Relaxed structures: Pna21 ZnGeN2(100) on P63mc GaN(10-10)

1 cell of ZnGeN2(100) on 2 of GaN(10-10), with [001] along [0001]; the film is strained by +0.0% and −0.9% in the plane and +0.4% along its normal. The learned potential PET-MAD placed the film on the substrate, for up to three pairs of terminations. DFT then relaxed up to 6 Å on each side of the interface, with the rest of the substrate held and the rest of the film rigid, and the same atoms of each slab alone.

The interface (28 Ga, 14 Ge, 56 N and 14 Zn atoms), relaxed in r2SCAN+rVV10:
112
Lattice="0 5.1828 0 -6.3647 0 0 0 0 50.4" pbc="T T F"
N -3.182 3.224 6.892
N 0.001 3.224 6.892
Ga -3.184 5.015 7.156
Ga -0.001 5.015 7.156
Ga -4.772 2.605 7.697
Ga -1.59 2.605 7.697
N -4.774 0.658 7.771
N -1.592 0.658 7.771
N -4.773 3.223 9.617
N -1.59 3.223 9.617
Ga -4.774 5.163 9.671
Ga -1.592 5.163 9.671
N -3.184 0.646 10.535
N -0.002 0.646 10.535
Ga -6.364 2.606 10.525
Ga -3.181 2.606 10.525
Ga -3.182 0 12.374
Ga 0 0 12.374
N -3.182 3.23 12.374
N 0 3.23 12.374
N -4.774 0.639 13.292
N -1.591 0.639 13.292
Ga -4.774 2.591 13.292
Ga -1.591 2.591 13.292
Ga -4.774 0 15.13
Ga -1.591 0 15.13
N -4.774 3.23 15.13
N -1.591 3.23 15.13
N -3.182 0.639 16.048
N 0 0.639 16.048
Ga -3.182 2.591 16.048
Ga 0 2.591 16.048
Ga -3.182 0 17.886
Ga 0 0 17.886
N -3.182 3.23 17.886
N 0 3.23 17.886
N -4.774 0.639 18.804
N -1.591 0.639 18.804
Ga -4.774 2.591 18.804
Ga -1.591 2.591 18.804
Ga -4.773 0.003 20.644
N -4.777 3.232 20.641
N -1.588 3.231 20.632
Ga -1.591 5.179 20.631
N -0.013 0.641 21.548
Ga -3.178 2.59 21.542
N -3.168 0.64 21.55
Ga -0.004 2.591 21.558
Ga -6.34 0.001 23.382
N -3.171 3.234 23.364
N -0.011 3.235 23.4
Ga -3.203 5.181 23.388
N -4.776 0.654 24.226
Ga -4.765 2.572 24.291
Ga -1.601 2.621 24.299
N -1.575 0.642 24.365
N -4.717 3.17 26.103
N -1.701 3.329 26.14
Zn -4.793 5.175 26.114
Ge -1.621 0.036 26.154
N -3.104 0.744 26.967
Ge -3.233 2.604 27.001
N -0.124 0.574 27.099
Zn -0.001 2.609 27.052
N -3.263 3.171 28.77
Zn -3.188 0.017 28.855
Ge -0.018 0.018 28.877
N -6.285 3.345 28.943
N -4.879 0.754 29.66
Ge -4.773 2.612 29.718
N -1.505 0.582 29.84
Zn -1.598 2.607 29.77
N -4.685 3.172 31.487
Zn -4.784 0.021 31.568
Ge -1.594 0.021 31.606
N -1.69 3.343 31.659
N -3.097 0.751 32.394
Ge -3.191 2.61 32.449
Zn -0.002 2.615 32.486
N -0.098 0.581 32.566
N -3.281 3.172 34.219
Zn -3.184 0.023 34.3
Ge -0.009 0.02 34.337
N -6.28 3.343 34.391
N -4.871 0.752 35.127
Ge -4.777 2.611 35.179
Zn -1.602 2.613 35.218
N -1.502 0.581 35.297
N -4.685 3.172 36.949
Zn -4.784 0.021 37.03
Ge -1.594 0.021 37.068
N -1.69 3.343 37.121
N -3.097 0.751 37.856
Ge -3.191 2.61 37.911
Zn -0.002 2.615 37.948
N -0.098 0.581 38.028
N -3.282 3.178 39.685
Zn -3.18 0.028 39.774
Ge -0.02 0.041 39.81
N -6.294 3.355 39.849
N -4.867 0.753 40.576
Ge -4.796 2.597 40.586
Zn -1.589 2.587 40.627
N -1.518 0.564 40.769
N -4.686 3.191 42.401
Zn -4.82 0.016 42.603
Ge -1.501 0.059 42.624
N -1.632 3.368 42.656
Ge -3.14 2.481 43.013
Zn -6.353 2.42 43.222
N -3.098 0.751 43.257
N -0.055 0.568 43.517

The strained slab of Pna21 ZnGeN2(100) alone (14 Ge, 28 N and 14 Zn atoms), relaxed in r2SCAN+rVV10:
56
Lattice="0 5.1828 0 -6.3647 0 0 0 0 30.72" pbc="T T F"
N -4.735 3.162 6.595
N -1.685 3.342 6.871
Zn -4.805 5.021 6.895
Ge -1.647 5.076 7.086
N -3.154 0.776 7.486
Zn -6.332 2.61 7.512
Ge -3.286 2.651 7.488
N -0.105 0.606 7.723
N -3.268 3.156 9.352
Ge -6.359 0.003 9.527
N -6.282 3.344 9.547
Zn -3.199 5.177 9.489
N -4.861 0.761 10.269
Ge -4.764 2.628 10.306
Zn -1.605 2.618 10.339
N -1.505 0.584 10.434
N -4.683 3.171 12.089
Zn -4.783 0.021 12.169
Ge -1.593 0.02 12.208
N -1.688 3.342 12.261
N -3.096 0.75 12.996
Ge -3.19 2.61 13.051
Zn -0.001 2.614 13.088
N -0.097 0.58 13.168
N -3.28 3.171 14.821
Zn -3.182 0.022 14.901
Ge -0.007 0.019 14.938
N -6.279 3.342 14.992
N -4.869 0.751 15.728
Ge -4.775 2.61 15.78
Zn -1.6 2.612 15.82
N -1.5 0.58 15.899
Zn -4.783 0.021 17.631
N -4.683 3.171 17.551
Ge -1.593 0.02 17.67
N -1.688 3.342 17.723
N -3.096 0.75 18.458
Ge -3.19 2.61 18.513
Zn -0.001 2.614 18.55
N -0.097 0.58 18.63
N -3.28 3.178 20.287
Zn -3.179 0.027 20.376
Ge -0.018 0.04 20.412
N -6.293 3.354 20.45
N -4.865 0.752 21.178
Ge -4.795 2.596 21.188
Zn -1.588 2.586 21.228
N -1.516 0.563 21.371
N -4.685 3.19 23.003
Zn -4.819 0.015 23.205
Ge -1.499 0.058 23.226
N -1.63 3.367 23.258
Ge -3.139 2.48 23.615
Zn -6.352 2.419 23.824
N -3.096 0.75 23.859
N -0.053 0.567 24.119
